Relaxed structures from a DFT study of interstitial N at the (103)[010] symmetric tilt grain boundary in C11b WSi2

They can include metastable forms and reference structures, such as a clean host or a free molecule. Learned potentials proposed many of the starting structures, and made any amorphous part.

A slab (NSi140W70), relaxed in r2SCAN with the first 15 atoms held:
211
Lattice="8.029 -6.1993 0 8.029 6.1993 0 0 0 39.41" pbc="T T F"
Si 8.028 -5.709 20.717
W 6.422 -3.69 20.716
W 9.634 -3.69 20.716
Si 4.816 -1.646 20.717
Si 8.028 -1.646 20.717
Si 11.24 -1.646 20.717
Si 3.211 0.49 20.717
Si 6.422 0.49 20.717
Si 9.634 0.49 20.717
Si 12.845 0.49 20.717
W 4.816 2.509 20.716
W 8.028 2.509 20.716
W 11.24 2.509 20.716
Si 6.422 4.553 20.717
Si 9.634 4.553 20.717
N 8.03 -5.029 5.665
Si 6.43 -4.576 6.509
Si 9.629 -4.574 6.511
Si 3.201 -0.515 6.456
Si 6.456 -0.524 6.499
Si 9.605 -0.524 6.498
Si 12.865 -0.516 6.455
Si 8.032 5.736 6.545
Si 4.816 1.726 6.589
Si 8.031 1.689 6.555
Si 11.245 1.726 6.588
W 8.03 -2.572 6.679
W 4.847 -2.549 6.651
W 11.215 -2.548 6.652
W 6.442 3.686 6.664
W 9.621 3.685 6.664
Si 3.217 -2.094 8.546
Si 12.845 -2.094 8.546
W 4.814 -0.013 8.526
W 11.249 -0.014 8.525
Si 8.031 -4.166 8.585
Si 6.433 -2.103 8.558
Si 9.629 -2.103 8.558
W 1.617 -0.012 8.58
W 8.031 -0.007 8.555
W 14.445 -0.012 8.58
Si 6.432 2.049 8.552
Si 9.631 2.049 8.552
Si 3.205 2.051 8.566
Si 12.857 2.05 8.566
Si 8.032 4.105 8.589
Si 8.03 -5.794 10.579
W 6.423 -3.729 10.62
W 9.638 -3.729 10.621
Si 4.818 -1.668 10.589
Si 8.031 -1.666 10.595
Si 11.243 -1.668 10.589
Si 3.219 0.408 10.571
Si 6.423 0.41 10.567
Si 9.639 0.41 10.567
Si 12.843 0.408 10.571
W 4.818 2.465 10.611
W 8.031 2.464 10.62
W 11.244 2.465 10.611
Si 6.422 4.531 10.598
Si 9.639 4.531 10.598
Si 4.816 -3.308 12.606
Si 8.031 -3.307 12.608
Si 11.245 -3.308 12.606
W 3.216 -1.246 12.619
W 6.423 -1.245 12.617
W 9.638 -1.245 12.617
W 12.845 -1.246 12.619
Si 1.608 0.814 12.621
Si 4.82 0.815 12.618
Si 8.031 0.812 12.617
Si 11.241 0.815 12.618
Si 14.453 0.814 12.621
Si 6.426 2.892 12.605
Si 9.636 2.891 12.605
W 8.031 4.954 12.627
W 8.03 -4.953 14.646
Si 6.424 -2.893 14.649
Si 9.637 -2.893 14.649
Si 1.608 -0.814 14.628
Si 4.819 -0.813 14.627
Si 8.031 -0.813 14.627
Si 11.242 -0.813 14.627
Si 14.453 -0.814 14.628
W 3.214 1.246 14.644
W 6.424 1.245 14.644
W 9.636 1.245 14.644
W 12.847 1.246 14.644
Si 4.819 3.306 14.649
Si 8.03 3.306 14.65
Si 11.242 3.306 14.65
Si 6.424 -4.522 16.651
Si 9.636 -4.522 16.651
W 4.819 -2.461 16.666
W 8.03 -2.461 16.666
W 11.242 -2.461 16.666
Si 3.213 -0.407 16.667
Si 6.424 -0.407 16.667
Si 9.636 -0.407 16.666
Si 12.847 -0.407 16.667
Si 4.819 1.677 16.651
Si 8.03 1.677 16.651
Si 11.241 1.677 16.651
W 6.424 3.738 16.667
W 9.636 3.738 16.667
Si 8.03 5.793 16.667
Si 8.03 -4.115 18.688
Si 3.213 -2.034 18.69
Si 6.424 -2.034 18.69
Si 9.636 -2.034 18.69
Si 12.847 -2.034 18.69
W 1.607 0.023 18.678
W 4.819 0.023 18.677
W 8.03 0.023 18.678
W 11.242 0.023 18.678
W 14.453 0.023 18.678
Si 3.212 2.084 18.688
Si 6.424 2.084 18.688
Si 9.635 2.084 18.688
Si 12.847 2.084 18.688
Si 8.03 4.165 18.69
Si 8.027 -4.116 22.747
Si 3.209 -2.035 22.746
Si 6.421 -2.035 22.745
Si 9.632 -2.035 22.745
Si 12.844 -2.035 22.746
Si 3.209 2.084 22.747
Si 6.421 2.084 22.747
Si 9.633 2.084 22.747
Si 12.844 2.084 22.747
Si 8.027 4.164 22.745
W 1.602 0.023 22.754
W 4.814 0.023 22.754
W 8.025 0.023 22.754
W 11.237 0.023 22.754
W 14.448 0.023 22.754
Si 6.421 -4.52 24.784
Si 9.633 -4.52 24.784
W 4.815 -2.46 24.765
W 8.027 -2.46 24.765
W 11.238 -2.461 24.765
Si 3.209 -0.405 24.767
Si 6.421 -0.405 24.767
Si 9.633 -0.405 24.767
Si 12.844 -0.405 24.767
Si 4.815 1.68 24.784
Si 8.027 1.68 24.784
Si 11.238 1.68 24.784
W 6.421 3.739 24.765
W 9.633 3.739 24.765
Si 8.027 5.795 24.767
W 8.027 -4.951 26.792
Si 6.421 -2.891 26.789
Si 9.633 -2.891 26.789
Si 1.604 -0.814 26.805
Si 4.815 -0.814 26.805
Si 8.027 -0.814 26.805
Si 11.239 -0.814 26.805
Si 14.45 -0.814 26.805
W 3.209 1.248 26.792
W 6.421 1.248 26.792
W 9.633 1.248 26.792
W 12.844 1.248 26.792
Si 4.815 3.308 26.789
Si 8.027 3.308 26.789
Si 11.239 3.308 26.789
Si 4.816 -3.296 28.841
Si 8.027 -3.296 28.841
Si 11.239 -3.296 28.841
W 3.21 -1.236 28.793
W 6.421 -1.236 28.793
W 9.633 -1.236 28.793
W 12.844 -1.236 28.793
Si 1.604 0.827 28.817
Si 4.816 0.827 28.817
Si 8.027 0.827 28.816
Si 11.239 0.827 28.817
Si 14.45 0.827 28.817
Si 6.421 2.903 28.841
Si 9.633 2.903 28.841
W 8.027 4.963 28.793
Si 4.816 -1.659 30.848
Si 8.027 -1.659 30.848
Si 11.239 -1.659 30.848
Si 6.421 4.54 30.848
Si 9.633 4.541 30.848
Si 8.028 -5.803 30.851
W 6.421 -3.716 30.862
W 9.633 -3.716 30.863
Si 3.21 0.396 30.851
Si 6.422 0.396 30.851
Si 9.634 0.396 30.851
Si 12.845 0.396 30.851
W 4.815 2.483 30.862
W 8.027 2.483 30.862
W 11.239 2.483 30.862
W 1.606 -0.039 32.744
W 4.818 -0.039 32.744
W 8.029 -0.039 32.743
W 11.241 -0.039 32.743
W 14.452 -0.039 32.744
Si 3.205 -2.001 32.826
Si 6.417 -2.002 32.827
Si 9.629 -2.001 32.826
Si 12.84 -2.002 32.827
Si 8.023 4.198 32.826
Si 8.03 -4.214 32.917
Si 3.214 1.985 32.917
Si 6.425 1.985 32.917
Si 9.636 1.985 32.917
Si 12.848 1.985 32.917
